Relaxed structures: Rb2TiBrCl5

In Rb2TiBrCl5, a fraction x of the Rb atoms was replaced by K. Every composition used one cell of 9 atoms with 2 of these sites, and the atoms and the lattice relaxed.

Rb2TiBrCl5 (I4mm), relaxed in PBEsol (ABINIT):
{"group": "I4mm", "cell": {"a": 7.131, "c": 9.968}, "sites": [["Br", "2a", 0, 0, 0.2486], ["Cl", "2a", 0, 0, 0.7617], ["Cl", "8c", 0.2315, 0.2315, 0.9978], ["Rb", "4b", 0, 0.5, 0.2515], ["Ti", "2a", 0, 0, 0.9956]]}

Rb2TiBrCl5 (I4mm), relaxed in SOGGA (VASP):
{"group": "I4mm", "cell": {"a": 7.047, "c": 9.977}, "sites": [["Br", "2a", 0, 0, 0.2481], ["Cl", "2a", 0, 0, 0.7627], ["Cl", "8c", 0.2336, 0.2336, 0.9992], ["Rb", "4b", 0, 0.5, 0.2485], ["Ti", "2a", 0, 0, 0.9956]]}

KRbTiBrCl5 (Imm2), relaxed in PBEsol (ABINIT):
{"group": "Imm2", "cell": {"a": 6.985, "b": 7.024, "c": 9.996}, "sites": [["Br", "2a", 0, 0, 0.7515], ["Cl", "2a", 0, 0, 0.2372], ["Cl", "8e", 0.236, 0.2351, 0.0003], ["K", "2b", 0, 0.5, 0.2536], ["Rb", "2b", 0, 0.5, 0.7524], ["Ti", "2a", 0, 0, 0.0041]]}

KRbTiBrCl5 (Imm2), relaxed in r2SCAN (VASP):
{"group": "Imm2", "cell": {"a": 7.03, "b": 7.076, "c": 10.075}, "sites": [["Br", "2a", 0, 0, 0.7526], ["Cl", "2a", 0, 0, 0.237], ["Cl", "8e", 0.2357, 0.2344, 0.0007], ["K", "2b", 0, 0.5, 0.2514], ["Rb", "2b", 0, 0.5, 0.752], ["Ti", "2a", 0, 0, 0.0041]]}

KRbTiBrCl5 (Imm2), relaxed in SOGGA (VASP):
{"group": "Imm2", "cell": {"a": 6.951, "b": 6.996, "c": 9.947}, "sites": [["Br", "2a", 0, 0, 0.7512], ["Cl", "2a", 0, 0, 0.2382], ["Cl", "8e", 0.2365, 0.2352, 0.0006], ["K", "2b", 0, 0.5, 0.2518], ["Rb", "2b", 0, 0.5, 0.752], ["Ti", "2a", 0, 0, 0.0045]]}

K2TiBrCl5 (I4mm), unstable to distortion according to a learned potential, relaxed in PBEsol (ABINIT):
{"group": "I4mm", "cell": {"a": 6.927, "c": 9.979}, "sites": [["Br", "2a", 0, 0, 0.249], ["Cl", "2a", 0, 0, 0.7623], ["Cl", "8c", 0.2377, 0.2377, 0], ["K", "4b", 0, 0.5, 0.2465], ["Ti", "2a", 0, 0, 0.9959]]}

K2TiBrCl5 (I4mm), unstable to distortion according to a learned potential, relaxed in r2SCAN (VASP):
{"group": "I4mm", "cell": {"a": 6.965, "c": 10.044}, "sites": [["Br", "2a", 0, 0, 0.2479], ["Cl", "2a", 0, 0, 0.762], ["Cl", "8c", 0.2376, 0.2376, 0.9994], ["K", "4b", 0, 0.5, 0.2484], ["Ti", "2a", 0, 0, 0.9956]]}

K2TiBrCl5 (I4mm), unstable to distortion according to a learned potential, relaxed in SOGGA (VASP):
{"group": "I4mm", "cell": {"a": 6.895, "c": 9.921}, "sites": [["Br", "2a", 0, 0, 0.2492], ["Cl", "2a", 0, 0, 0.7609], ["Cl", "8c", 0.2382, 0.2382, 0.9996], ["K", "4b", 0, 0.5, 0.2482], ["Ti", "2a", 0, 0, 0.9952]]}
